Relaxed crystal structures

Ga11WSe30 (P1), relaxed in r2SCAN+rVV10:
{"group": "P1", "cell": {"a": 9.183, "b": 12.839, "c": 9.449, "alpha": 93.9, "beta": 103.72, "gamma": 84.62}, "sites": [["W", "1a", 1.0204, 0.0583, 0.2977], ["Ga", "1a", 0.5345, 0.4295, 0.1398], ["Ga", "1a", 0.2966, 0.0699, 0.6857], ["Ga", "1a", 0.8693, 0.4247, 0.4754], ["Ga", "1a", 0.6324, 0.071, 0.0091], ["Ga", "1a", 0.202, 0.429, 0.8117], ["Ga", "1a", 0.8057, 0.5804, 0.2042], ["Ga", "1a", 0.3611, 0.9176, 0.9572], ["Ga", "1a", 0.1373, 0.5792, 0.5388], ["Ga", "1a", 0.7089, 0.9216, 0.2872], ["Ga", "1a", 0.471, 0.5804, 0.8688], ["Ga", "1a", 0.0319, 0.911, 0.6147], ["Se", "1a", 0.0203, -0.0206, 0.0522], ["Se", "1a", 0.8061, 0.3872, 0.2084], ["Se", "1a", 0.7381, 0.1103, 0.2715], ["Se", "1a", 0.391, 0.3611, 0.2799], ["Se", "1a", 0.09, 0.2159, 0.2635], ["Se", "1a", 0.3491, 0.0206, 0.3405], ["Se", "1a", 0.1431, 0.3866, 0.5485], ["Se", "1a", 0.0284, 0.099, 0.5836], ["Se", "1a", 0.7204, 0.3581, 0.6126], ["Se", "1a", 0.4342, 0.1444, 0.5392], ["Se", "1a", 0.6955, -0.0035, 0.6785], ["Se", "1a", 0.4748, 0.3867, 0.8762], ["Se", "1a", 0.3546, 0.112, 0.9505], ["Se", "1a", 0.0532, 0.36, 0.9466], ["Se", "1a", 0.7699, 0.1362, 0.8609], ["Se", "1a", 0.8584, 0.5014, 0.8639], ["Se", "1a", 0.6349, 0.8781, 0.0211], ["Se", "1a", 0.5306, 0.6229, 0.1329], ["Se", "1a", 0.2225, 0.8428, 0.0987], ["Se", "1a", 0.9381, 0.6422, 0.0469], ["Se", "1a", 0.1928, 0.5012, 0.198], ["Se", "1a", 0.9731, 0.8571, 0.3564], ["Se", "1a", 0.862, 0.6179, 0.4682], ["Se", "1a", 0.5313, 0.8727, 0.4167], ["Se", "1a", 0.2719, 0.6407, 0.3827], ["Se", "1a", 0.5266, 0.4998, 0.5304], ["Se", "1a", 0.3085, 0.8757, 0.6916], ["Se", "1a", 0.1964, 0.6228, 0.8021], ["Se", "1a", 0.8732, 0.8488, 0.7456], ["Se", "1a", 0.6048, 0.642, 0.7126]]}

Ga11TiSe30 (P1), relaxed in r2SCAN+rVV10:
{"group": "P1", "cell": {"a": 9.378, "b": 12.501, "c": 9.38, "alpha": 96.37, "beta": 103.91, "gamma": 83.08}, "sites": [["Ti", "1a", 1.0119, 0.0463, 0.3654], ["Ga", "1a", 0.5152, 0.4213, 0.1173], ["Ga", "1a", 0.3199, 0.0793, 0.7278], ["Ga", "1a", 0.8484, 0.4172, 0.4507], ["Ga", "1a", 0.6518, 0.0798, 0.0633], ["Ga", "1a", 0.1818, 0.4215, 0.7844], ["Ga", "1a", 0.7784, 0.5774, 0.1867], ["Ga", "1a", 0.3895, 0.9233, 0.9925], ["Ga", "1a", 0.1099, 0.5779, 0.5185], ["Ga", "1a", 0.7246, 0.921, 0.3268], ["Ga", "1a", 0.4446, 0.579, 0.8519], ["Ga", "1a", 0.0583, 0.921, 0.6578], ["Se", "1a", 0.0472, 0.0114, 0.081], ["Se", "1a", 0.7857, 0.3777, 0.181], ["Se", "1a", 0.7361, 0.1167, 0.3296], ["Se", "1a", 0.3908, 0.3528, 0.2715], ["Se", "1a", 0.125, 0.1657, 0.2447], ["Se", "1a", 0.3764, 0.0088, 0.388], ["Se", "1a", 0.1199, 0.3786, 0.5156], ["Se", "1a", 0.0531, 0.1166, 0.6435], ["Se", "1a", 0.7219, 0.3511, 0.6054], ["Se", "1a", 0.4518, 0.1497, 0.5809], ["Se", "1a", 0.7155, 0.0028, 0.7217], ["Se", "1a", 0.4523, 0.3794, 0.8486], ["Se", "1a", 0.3816, 0.1224, 0.9965], ["Se", "1a", 0.0543, 0.3528, 0.9357], ["Se", "1a", 0.7795, 0.1487, 0.9115], ["Se", "1a", 0.7899, 0.4974, 0.7942], ["Se", "1a", 0.6581, 0.8788, 0.0564], ["Se", "1a", 0.5085, 0.6211, 0.1224], ["Se", "1a", 0.2416, 0.86, 0.1302], ["Se", "1a", 0.931, 0.643, 0.0573], ["Se", "1a", 0.1236, 0.4973, 0.1276], ["Se", "1a", 0.9883, 0.8506, 0.3938], ["Se", "1a", 0.8394, 0.6165, 0.4572], ["Se", "1a", 0.5671, 0.8601, 0.4563], ["Se", "1a", 0.2651, 0.6426, 0.3908], ["Se", "1a", 0.4584, 0.4979, 0.4626], ["Se", "1a", 0.3291, 0.8782, 0.7241], ["Se", "1a", 0.1747, 0.6214, 0.7891], ["Se", "1a", 0.9086, 0.8601, 0.7952], ["Se", "1a", 0.5983, 0.644, 0.7235]]}

CoGa11Se30 (P1), relaxed in r2SCAN+rVV10:
{"group": "P1", "cell": {"a": 9.393, "b": 12.399, "c": 9.358, "alpha": 96.18, "beta": 103.94, "gamma": 83.42}, "sites": [["Co", "1a", 1.0042, 0.0512, 0.3641], ["Ga", "1a", 0.5162, 0.4207, 0.1181], ["Ga", "1a", 0.32, 0.0774, 0.7199], ["Ga", "1a", 0.8499, 0.4176, 0.4514], ["Ga", "1a", 0.6489, 0.0812, 0.0615], ["Ga", "1a", 0.1831, 0.4203, 0.7859], ["Ga", "1a", 0.78, 0.5789, 0.1867], ["Ga", "1a", 0.3866, 0.9242, 0.9931], ["Ga", "1a", 0.1127, 0.5791, 0.5189], ["Ga", "1a", 0.7298, 0.9221, 0.3264], ["Ga", "1a", 0.4466, 0.5793, 0.8518], ["Ga", "1a", 0.0584, 0.9186, 0.6575], ["Se", "1a", 0.0444, 0.0127, 0.0929], ["Se", "1a", 0.7862, 0.3779, 0.1815], ["Se", "1a", 0.7369, 0.1182, 0.3249], ["Se", "1a", 0.3908, 0.3516, 0.2722], ["Se", "1a", 0.129, 0.1591, 0.2599], ["Se", "1a", 0.3873, 0.0036, 0.3882], ["Se", "1a", 0.1205, 0.3782, 0.5165], ["Se", "1a", 0.0538, 0.1133, 0.6271], ["Se", "1a", 0.7227, 0.3507, 0.6056], ["Se", "1a", 0.4589, 0.148, 0.5791], ["Se", "1a", 0.7195, 0.001, 0.7211], ["Se", "1a", 0.453, 0.3783, 0.849], ["Se", "1a", 0.3776, 0.124, 0.9905], ["Se", "1a", 0.0544, 0.3518, 0.9375], ["Se", "1a", 0.7805, 0.1491, 0.9106], ["Se", "1a", 0.7912, 0.4977, 0.7949], ["Se", "1a", 0.6546, 0.8789, 0.0552], ["Se", "1a", 0.5105, 0.6219, 0.1228], ["Se", "1a", 0.2379, 0.8598, 0.1322], ["Se", "1a", 0.9336, 0.6447, 0.0577], ["Se", "1a", 0.1249, 0.4981, 0.1292], ["Se", "1a", 0.9938, 0.8616, 0.3932], ["Se", "1a", 0.8433, 0.619, 0.4575], ["Se", "1a", 0.5758, 0.8561, 0.4565], ["Se", "1a", 0.2678, 0.6443, 0.3908], ["Se", "1a", 0.4597, 0.498, 0.4635], ["Se", "1a", 0.3296, 0.8759, 0.7252], ["Se", "1a", 0.1774, 0.6215, 0.79], ["Se", "1a", 0.9124, 0.8593, 0.8009], ["Se", "1a", 0.6007, 0.645, 0.7234]]}

MnGa11Se30 (P1), relaxed in r2SCAN+rVV10:
{"group": "P1", "cell": {"a": 9.431, "b": 12.433, "c": 9.373, "alpha": 96.32, "beta": 104.04, "gamma": 83.17}, "sites": [["Mn", "1a", 1.0129, 0.0487, 0.3637], ["Ga", "1a", 0.5159, 0.421, 0.1171], ["Ga", "1a", 0.3236, 0.0774, 0.7241], ["Ga", "1a", 0.8491, 0.4172, 0.4505], ["Ga", "1a", 0.6518, 0.08, 0.0638], ["Ga", "1a", 0.183, 0.4206, 0.7844], ["Ga", "1a", 0.7788, 0.5782, 0.1861], ["Ga", "1a", 0.3904, 0.9235, 0.9931], ["Ga", "1a", 0.1106, 0.5786, 0.5177], ["Ga", "1a", 0.7261, 0.9224, 0.329], ["Ga", "1a", 0.4454, 0.579, 0.8509], ["Ga", "1a", 0.0593, 0.9198, 0.6587], ["Se", "1a", 0.051, 0.0136, 0.0881], ["Se", "1a", 0.7851, 0.3776, 0.1805], ["Se", "1a", 0.7328, 0.1176, 0.3277], ["Se", "1a", 0.3908, 0.3527, 0.2707], ["Se", "1a", 0.1286, 0.1657, 0.2493], ["Se", "1a", 0.3862, 0.0056, 0.3893], ["Se", "1a", 0.1194, 0.3782, 0.515], ["Se", "1a", 0.0583, 0.1149, 0.6367], ["Se", "1a", 0.7224, 0.3508, 0.6043], ["Se", "1a", 0.4584, 0.1482, 0.5812], ["Se", "1a", 0.7201, 0.0011, 0.7226], ["Se", "1a", 0.4523, 0.3785, 0.848], ["Se", "1a", 0.382, 0.1231, 0.9932], ["Se", "1a", 0.0547, 0.3523, 0.9351], ["Se", "1a", 0.7803, 0.1485, 0.912], ["Se", "1a", 0.7896, 0.4975, 0.7935], ["Se", "1a", 0.6569, 0.8782, 0.057], ["Se", "1a", 0.5099, 0.6217, 0.1218], ["Se", "1a", 0.2423, 0.8602, 0.1317], ["Se", "1a", 0.9316, 0.6439, 0.0575], ["Se", "1a", 0.1234, 0.4978, 0.1274], ["Se", "1a", 0.9883, 0.8562, 0.3953], ["Se", "1a", 0.8416, 0.6178, 0.4569], ["Se", "1a", 0.5714, 0.8567, 0.4569], ["Se", "1a", 0.2652, 0.6438, 0.3904], ["Se", "1a", 0.4576, 0.4985, 0.4619], ["Se", "1a", 0.3297, 0.8762, 0.7249], ["Se", "1a", 0.1767, 0.6213, 0.7887], ["Se", "1a", 0.9135, 0.8597, 0.8003], ["Se", "1a", 0.599, 0.6445, 0.7234]]}

FeGa11Se30 (P1), relaxed in r2SCAN+rVV10:
{"group": "P1", "cell": {"a": 9.403, "b": 12.368, "c": 9.407, "alpha": 96.06, "beta": 104.2, "gamma": 83.79}, "sites": [["Fe", "1a", 0.995, 0.0707, 0.3903], ["Ga", "1a", 0.5177, 0.4208, 0.1178], ["Ga", "1a", 0.3263, 0.08, 0.7287], ["Ga", "1a", 0.8514, 0.4193, 0.451], ["Ga", "1a", 0.658, 0.0805, 0.0611], ["Ga", "1a", 0.1843, 0.4209, 0.7843], ["Ga", "1a", 0.7832, 0.5792, 0.1856], ["Ga", "1a", 0.3932, 0.922, 0.9951], ["Ga", "1a", 0.116, 0.5793, 0.5184], ["Ga", "1a", 0.7309, 0.9213, 0.3272], ["Ga", "1a", 0.4497, 0.5797, 0.8517], ["Ga", "1a", 0.0617, 0.9205, 0.6582], ["Se", "1a", 0.0492, 0.0012, 0.0573], ["Se", "1a", 0.7877, 0.3779, 0.1821], ["Se", "1a", 0.7279, 0.1213, 0.3287], ["Se", "1a", 0.3908, 0.353, 0.2713], ["Se", "1a", 0.1208, 0.148, 0.2454], ["Se", "1a", 0.3836, 0.0016, 0.3875], ["Se", "1a", 0.1216, 0.3781, 0.5158], ["Se", "1a", 0.0573, 0.1203, 0.6577], ["Se", "1a", 0.7239, 0.3527, 0.6048], ["Se", "1a", 0.4549, 0.1477, 0.5764], ["Se", "1a", 0.7182, 0.0018, 0.7191], ["Se", "1a", 0.4543, 0.3784, 0.8492], ["Se", "1a", 0.3884, 0.1231, 0.9972], ["Se", "1a", 0.057, 0.3532, 0.9374], ["Se", "1a", 0.7876, 0.1479, 0.9096], ["Se", "1a", 0.7939, 0.4993, 0.7946], ["Se", "1a", 0.6623, 0.879, 0.0573], ["Se", "1a", 0.5142, 0.6221, 0.1216], ["Se", "1a", 0.2406, 0.8547, 0.1242], ["Se", "1a", 0.9362, 0.646, 0.0574], ["Se", "1a", 0.1273, 0.4995, 0.128], ["Se", "1a", 0.9974, 0.8699, 0.3914], ["Se", "1a", 0.8469, 0.6206, 0.4554], ["Se", "1a", 0.576, 0.8559, 0.4555], ["Se", "1a", 0.2698, 0.6458, 0.3908], ["Se", "1a", 0.4609, 0.4994, 0.4616], ["Se", "1a", 0.3311, 0.8785, 0.7256], ["Se", "1a", 0.1808, 0.6223, 0.7883], ["Se", "1a", 0.9093, 0.856, 0.7901], ["Se", "1a", 0.6033, 0.6462, 0.7239]]}

Ga11CrSe30 (P1), relaxed in r2SCAN+rVV10:
{"group": "P1", "cell": {"a": 9.384, "b": 12.485, "c": 9.348, "alpha": 97.04, "beta": 104.07, "gamma": 83.52}, "sites": [["Cr", "1a", 0.9705, 0.0468, 0.3144], ["Ga", "1a", 0.5494, 0.4216, 0.1534], ["Ga", "1a", 0.2694, 0.0776, 0.6803], ["Ga", "1a", 0.8827, 0.418, 0.4871], ["Ga", "1a", 0.6058, 0.0776, 0.0151], ["Ga", "1a", 0.216, 0.4216, 0.8198], ["Ga", "1a", 0.8147, 0.5791, 0.2258], ["Ga", "1a", 0.3394, 0.923, 0.9463], ["Ga", "1a", 0.146, 0.5783, 0.5567], ["Ga", "1a", 0.6739, 0.9192, 0.2808], ["Ga", "1a", 0.4811, 0.5796, 0.8906], ["Ga", "1a", 0.0011, 0.9201, 0.6115], ["Se", "1a", -0.0541, 0.0122, -0.0353], ["Se", "1a", 0.8181, 0.3792, 0.2149], ["Se", "1a", 0.6989, 0.1129, 0.2831], ["Se", "1a", 0.3984, 0.3523, 0.2803], ["Se", "1a", 0.0866, 0.1697, 0.211], ["Se", "1a", 0.2483, 0.0149, 0.2889], ["Se", "1a", 0.1522, 0.3783, 0.5486], ["Se", "1a", 0.0026, 0.1135, 0.586], ["Se", "1a", 0.7282, 0.3513, 0.6128], ["Se", "1a", 0.4223, 0.1493, 0.5573], ["Se", "1a", 0.6111, 0.0011, 0.6215], ["Se", "1a", 0.4845, 0.3797, 0.882], ["Se", "1a", 0.336, 0.1223, 0.9527], ["Se", "1a", 0.0611, 0.3523, 0.9425], ["Se", "1a", 0.7509, 0.1515, 0.8851], ["Se", "1a", 0.8699, 0.4986, 0.8759], ["Se", "1a", 0.6068, 0.8769, 0.0072], ["Se", "1a", 0.5441, 0.6219, 0.1614], ["Se", "1a", 0.2004, 0.8619, 0.0952], ["Se", "1a", 0.943, 0.6432, 0.0708], ["Se", "1a", 0.2055, 0.497, 0.2106], ["Se", "1a", 0.9359, 0.8551, 0.3488], ["Se", "1a", 0.8759, 0.6179, 0.4968], ["Se", "1a", 0.5334, 0.859, 0.4284], ["Se", "1a", 0.2756, 0.6431, 0.4037], ["Se", "1a", 0.5385, 0.4977, 0.5444], ["Se", "1a", 0.2735, 0.8775, 0.6776], ["Se", "1a", 0.2106, 0.6219, 0.8277], ["Se", "1a", 0.8757, 0.8608, 0.7742], ["Se", "1a", 0.6092, 0.6447, 0.737]]}

NiGa11Se30 (P1), relaxed in r2SCAN+rVV10:
{"group": "P1", "cell": {"a": 9.41, "b": 12.316, "c": 9.41, "alpha": 95.99, "beta": 104.46, "gamma": 83.98}, "sites": [["Ni", "1a", 0.9919, 0.0771, 0.3907], ["Ga", "1a", 0.5175, 0.4203, 0.1173], ["Ga", "1a", 0.3239, 0.0801, 0.7263], ["Ga", "1a", 0.8513, 0.4194, 0.4506], ["Ga", "1a", 0.6612, 0.0813, 0.0647], ["Ga", "1a", 0.1841, 0.4201, 0.7838], ["Ga", "1a", 0.7836, 0.5799, 0.1851], ["Ga", "1a", 0.3966, 0.922, 0.9937], ["Ga", "1a", 0.1164, 0.5797, 0.5179], ["Ga", "1a", 0.733, 0.922, 0.3295], ["Ga", "1a", 0.4499, 0.5799, 0.8512], ["Ga", "1a", 0.0614, 0.9209, 0.6582], ["Se", "1a", 0.0542, 0.0026, 0.0553], ["Se", "1a", 0.7874, 0.3778, 0.1818], ["Se", "1a", 0.7307, 0.1227, 0.3318], ["Se", "1a", 0.3908, 0.3522, 0.2709], ["Se", "1a", 0.1236, 0.1431, 0.2474], ["Se", "1a", 0.3837, 0.0005, 0.3865], ["Se", "1a", 0.121, 0.3778, 0.5152], ["Se", "1a", 0.0561, 0.1205, 0.6535], ["Se", "1a", 0.7231, 0.3528, 0.6038], ["Se", "1a", 0.4545, 0.1475, 0.575], ["Se", "1a", 0.7193, 0.0006, 0.7197], ["Se", "1a", 0.4541, 0.3778, 0.8487], ["Se", "1a", 0.3909, 0.1235, 0.996], ["Se", "1a", 0.0566, 0.3525, 0.9367], ["Se", "1a", 0.7893, 0.1473, 0.9101], ["Se", "1a", 0.7938, 0.4996, 0.7942], ["Se", "1a", 0.6644, 0.8786, 0.0587], ["Se", "1a", 0.5147, 0.6224, 0.1211], ["Se", "1a", 0.2429, 0.8544, 0.1224], ["Se", "1a", 0.9371, 0.6468, 0.0575], ["Se", "1a", 0.1275, 0.4996, 0.1277], ["Se", "1a", 0.9986, 0.8784, 0.3915], ["Se", "1a", 0.8478, 0.6219, 0.4548], ["Se", "1a", 0.5769, 0.8548, 0.455], ["Se", "1a", 0.2697, 0.6466, 0.3901], ["Se", "1a", 0.4609, 0.4995, 0.4615], ["Se", "1a", 0.3314, 0.8775, 0.7252], ["Se", "1a", 0.1812, 0.6223, 0.7879], ["Se", "1a", 0.9097, 0.8544, 0.7893], ["Se", "1a", 0.6033, 0.6468, 0.7236]]}

Ga11RuSe30 (P1), relaxed in r2SCAN+rVV10:
{"group": "P1", "cell": {"a": 9.321, "b": 12.446, "c": 9.406, "alpha": 96.44, "beta": 104.17, "gamma": 83.1}, "sites": [["Ru", "1a", 1.0137, 0.0509, 0.3582], ["Ga", "1a", 0.514, 0.4212, 0.1176], ["Ga", "1a", 0.3114, 0.0771, 0.7233], ["Ga", "1a", 0.8467, 0.4181, 0.451], ["Ga", "1a", 0.6493, 0.0792, 0.0627], ["Ga", "1a", 0.18, 0.4209, 0.7845], ["Ga", "1a", 0.7777, 0.5787, 0.1879], ["Ga", "1a", 0.3847, 0.9227, 0.9919], ["Ga", "1a", 0.1092, 0.5789, 0.5196], ["Ga", "1a", 0.721, 0.9194, 0.3305], ["Ga", "1a", 0.4434, 0.5797, 0.8531], ["Ga", "1a", 0.0493, 0.9167, 0.6629], ["Se", "1a", 0.0391, 0.0142, 0.084], ["Se", "1a", 0.7861, 0.3781, 0.1822], ["Se", "1a", 0.7495, 0.1154, 0.329], ["Se", "1a", 0.3927, 0.3511, 0.2732], ["Se", "1a", 0.1251, 0.169, 0.2454], ["Se", "1a", 0.3638, 0.0121, 0.3845], ["Se", "1a", 0.1191, 0.3786, 0.5164], ["Se", "1a", 0.0425, 0.11, 0.6275], ["Se", "1a", 0.7205, 0.3513, 0.6053], ["Se", "1a", 0.4442, 0.1512, 0.5803], ["Se", "1a", 0.7091, -0.0004, 0.7225], ["Se", "1a", 0.452, 0.3791, 0.8497], ["Se", "1a", 0.3762, 0.1226, 0.9934], ["Se", "1a", 0.0525, 0.3515, 0.9353], ["Se", "1a", 0.7758, 0.1489, 0.9108], ["Se", "1a", 0.7895, 0.498, 0.7951], ["Se", "1a", 0.6546, 0.8781, 0.0597], ["Se", "1a", 0.5061, 0.6219, 0.1229], ["Se", "1a", 0.236, 0.8611, 0.1303], ["Se", "1a", 0.931, 0.6434, 0.0584], ["Se", "1a", 0.1238, 0.4967, 0.1283], ["Se", "1a", 0.9862, 0.8599, 0.399], ["Se", "1a", 0.8375, 0.6191, 0.4573], ["Se", "1a", 0.5575, 0.861, 0.4568], ["Se", "1a", 0.2631, 0.6432, 0.3901], ["Se", "1a", 0.459, 0.4983, 0.4642], ["Se", "1a", 0.3248, 0.8757, 0.7261], ["Se", "1a", 0.172, 0.6218, 0.7895], ["Se", "1a", 0.8998, 0.8562, 0.8022], ["Se", "1a", 0.5964, 0.6452, 0.7242]]}

CuGa11Se30 (P1), relaxed in r2SCAN+rVV10:
{"group": "P1", "cell": {"a": 9.378, "b": 12.392, "c": 9.45, "alpha": 95.68, "beta": 104.6, "gamma": 83.57}, "sites": [["Cu", "1a", 0.9987, 0.045, 0.3377], ["Ga", "1a", 0.5319, 0.4205, 0.1319], ["Ga", "1a", 0.2942, 0.0828, 0.7095], ["Ga", "1a", 0.8666, 0.4176, 0.4651], ["Ga", "1a", 0.6417, 0.0775, 0.0367], ["Ga", "1a", 0.1995, 0.42, 0.7983], ["Ga", "1a", 0.7971, 0.5784, 0.1997], ["Ga", "1a", 0.3713, 0.9256, 0.9735], ["Ga", "1a", 0.1296, 0.5776, 0.5319], ["Ga", "1a", 0.7064, 0.9209, 0.3025], ["Ga", "1a", 0.4632, 0.5785, 0.8651], ["Ga", "1a", 0.0329, 0.9284, 0.6339], ["Se", "1a", -0.0329, 0.0034, -0.0359], ["Se", "1a", 0.8037, 0.3776, 0.1977], ["Se", "1a", 0.7393, 0.1146, 0.3], ["Se", "1a", 0.4031, 0.3515, 0.2811], ["Se", "1a", 0.0952, 0.1613, 0.2149], ["Se", "1a", 0.2562, 0.0133, 0.3051], ["Se", "1a", 0.1378, 0.3766, 0.532], ["Se", "1a", 0.0336, 0.1222, 0.6292], ["Se", "1a", 0.7313, 0.3531, 0.6124], ["Se", "1a", 0.4383, 0.1481, 0.5696], ["Se", "1a", 0.6342, 0.0023, 0.6331], ["Se", "1a", 0.4708, 0.3777, 0.8656], ["Se", "1a", 0.3727, 0.125, 0.9809], ["Se", "1a", 0.0646, 0.3533, 0.9444], ["Se", "1a", 0.7716, 0.1467, 0.8875], ["Se", "1a", 0.8036, 0.4984, 0.8032], ["Se", "1a", 0.6398, 0.8761, 0.034], ["Se", "1a", 0.527, 0.6214, 0.134], ["Se", "1a", 0.2239, 0.8613, 0.1136], ["Se", "1a", 0.9425, 0.6435, 0.0626], ["Se", "1a", 0.1372, 0.4981, 0.1368], ["Se", "1a", 0.9706, 0.8614, 0.3753], ["Se", "1a", 0.8597, 0.619, 0.4682], ["Se", "1a", 0.5532, 0.8635, 0.4374], ["Se", "1a", 0.2759, 0.6436, 0.3971], ["Se", "1a", 0.4732, 0.4981, 0.4731], ["Se", "1a", 0.3062, 0.88, 0.7094], ["Se", "1a", 0.1935, 0.6208, 0.8008], ["Se", "1a", 0.898, 0.8576, 0.7786], ["Se", "1a", 0.6081, 0.6443, 0.7281]]}

Ga2Se5 (C2/c), no spin, relaxed in r2SCAN+rVV10:
{"group": "C2/c", "cell": {"a": 14.88, "b": 3.851, "c": 12.347, "beta": 97.61}, "sites": [["Ga", "8f", 0.2003, 0.1822, 0.3294], ["Se", "4e", 0, 0.6128, 0.25], ["Se", "8f", 0.06, 0.2213, 0.3964], ["Se", "8f", 0.1973, 0.1838, 0.1279]]}
